Relaxed surfaces of MoO3 (P21/c)

Miller indices refer to the conventional cell with roughly a = 5.5 Å, b = 5.3 Å, c = 7.7 Å, beta = 91.0°. A slab's termination, or an adsorbate's site, needn't be the most stable one. Unless it was free, the lattice is the bulk crystal's, which may come from another functional.

A (102) slab (16 Mo and 48 O atoms), relaxed in r2SCAN+U:
64
Lattice="5.1189 0 0 0 13.3317 0 0 0 26.2044" pbc="T T F"
O 4.211 6.122 6.776
O 3.467 12.788 6.776
O 1.76 3.589 7.746
O 0.8 10.255 7.746
O 0.335 1.21 7.94
O 2.224 7.876 7.94
Mo 3.995 0.115 8.228
Mo 3.684 6.781 8.228
O 2.74 1.191 8.912
O 4.938 7.857 8.912
Mo 1.261 2.562 8.96
Mo 1.298 9.228 8.96
O 3.36 5.491 9.378
O 4.319 12.157 9.378
O 4.939 3.344 9.64
O 2.739 10.01 9.64
O 2.371 3.256 10.427
O 0.188 9.921 10.427
O 0.764 0.999 10.771
O 1.795 7.665 10.771
Mo 3.744 4.234 11.098
Mo 3.934 10.9 11.098
O 0.235 5.453 11.178
O 2.324 12.119 11.178
O 2.781 5.407 12.032
O 4.897 12.073 12.032
Mo 1.371 0.041 12.054
Mo 1.188 6.707 12.054
O 4.309 3.181 12.343
O 3.369 9.846 12.343
O 2.711 1.014 12.706
O 4.967 7.68 12.706
O 0.152 0.872 13.499
O 2.407 7.538 13.499
O 0.81 5.371 13.861
O 1.75 12.037 13.861
Mo 3.93 1.844 14.15
Mo 3.748 8.51 14.15
O 2.337 3.144 14.172
O 0.222 9.81 14.172
O 4.884 3.098 15.027
O 2.795 9.764 15.027
Mo 1.375 4.318 15.106
Mo 1.185 10.984 15.106
O 3.324 0.886 15.433
O 4.355 7.552 15.433
O 2.747 5.296 15.778
O 4.931 11.962 15.778
O 0.18 5.207 16.565
O 2.379 11.873 16.565
O 1.759 3.061 16.826
O 0.8 9.726 16.826
Mo 3.858 5.99 17.245
Mo 3.82 12.656 17.245
O 0.181 0.695 17.293
O 2.379 7.36 17.293
Mo 1.435 1.771 17.977
Mo 1.124 8.437 17.977
O 2.895 0.676 18.264
O 4.783 7.341 18.264
O 3.359 4.962 18.459
O 4.319 11.628 18.459
O 0.907 2.429 19.428
O 1.652 9.095 19.428

A (10-2) slab (16 Mo and 48 O atoms), relaxed in r2SCAN+U:
64
Lattice="5.1189 0 0 0 12.9096 0 0 0 27.1004" pbc="T T F"
O 1.218 0.81 6.969
O 1.341 7.265 6.969
O 3.312 3.198 7.993
O 4.366 9.653 7.993
Mo 1.277 0.091 8.485
O 0.164 5.092 8.457
Mo 1.282 6.546 8.485
O 2.396 11.547 8.457
O 2.902 5.873 8.893
O 4.776 12.328 8.893
Mo 3.829 4.126 9.276
Mo 3.849 10.581 9.276
O 1.756 1.292 9.678
O 0.803 7.747 9.678
O 4.91 3.032 10.182
O 2.768 9.486 10.182
O 2.336 3.816 10.504
O 0.223 10.27 10.504
O 4.349 5.582 11.169
O 3.329 12.037 11.169
Mo 1.374 2.55 11.416
Mo 1.185 9.005 11.416
O 0.129 0.98 11.807
O 2.431 7.434 11.807
O 2.707 1.661 12.168
O 4.971 8.116 12.168
Mo 3.923 0.006 12.509
Mo 3.755 6.461 12.509
O 0.803 3.503 12.733
O 1.757 9.958 12.733
O 2.772 5.235 13.379
O 4.907 11.69 13.379
O 0.212 6.033 13.722
O 2.347 12.488 13.722
O 4.316 1.311 14.367
O 3.362 7.766 14.367
Mo 1.196 4.808 14.591
Mo 1.363 11.263 14.591
O 2.412 3.153 14.932
O 0.148 9.608 14.932
O 4.99 3.834 15.294
O 2.688 10.289 15.294
Mo 3.745 2.264 15.684
Mo 3.934 8.719 15.684
O 1.79 5.687 15.931
O 0.77 12.142 15.931
O 2.782 0.998 16.596
O 4.896 7.453 16.596
O 0.208 1.782 16.918
O 2.351 8.237 16.918
O 3.363 3.522 17.422
O 4.315 9.977 17.422
Mo 1.29 0.688 17.824
Mo 1.269 7.143 17.824
O 0.343 5.396 18.207
O 2.217 11.85 18.207
Mo 3.842 4.723 18.615
O 2.723 6.177 18.643
Mo 3.837 11.178 18.615
O 4.955 12.632 18.643
O 1.806 1.616 19.107
O 0.753 8.071 19.107
O 3.901 4.004 20.131
O 3.778 10.459 20.131

A (001) slab (8 Mo and 24 O atoms), relaxed in r2SCAN+U:
32
Lattice="5.1189 0 0 0 5.2734 0 0 0 30.2629" pbc="T T F"
O 1.658 1.359 7.108
Mo 1.246 1.326 8.722
O 5.043 2.563 8.826
O 0.187 5.096 8.815
O 2.534 2.804 9.335
O 2.793 0.176 9.368
Mo 3.853 4.001 9.57
O 0.917 1.291 11.125
O 4.239 3.952 11.23
Mo 1.364 1.217 12.776
O 2.703 2.391 12.869
O 2.319 4.969 12.851
O 4.877 0.158 13.442
O 0.14 2.739 13.443
Mo 3.919 3.911 13.527
O 1.668 1.163 15.089
O 3.451 3.848 15.174
Mo 1.2 1.1 16.736
O 4.979 2.271 16.82
O 0.242 4.853 16.821
O 2.799 0.042 17.412
O 2.416 2.62 17.394
Mo 3.755 3.794 17.487
O 0.88 1.059 19.033
O 4.202 3.72 19.138
Mo 1.266 1.01 20.692
O 2.585 2.207 20.928
O 2.326 4.835 20.895
O 0.076 2.448 21.437
O 4.932 5.188 21.448
Mo 3.873 3.685 21.541
O 3.461 3.652 23.155
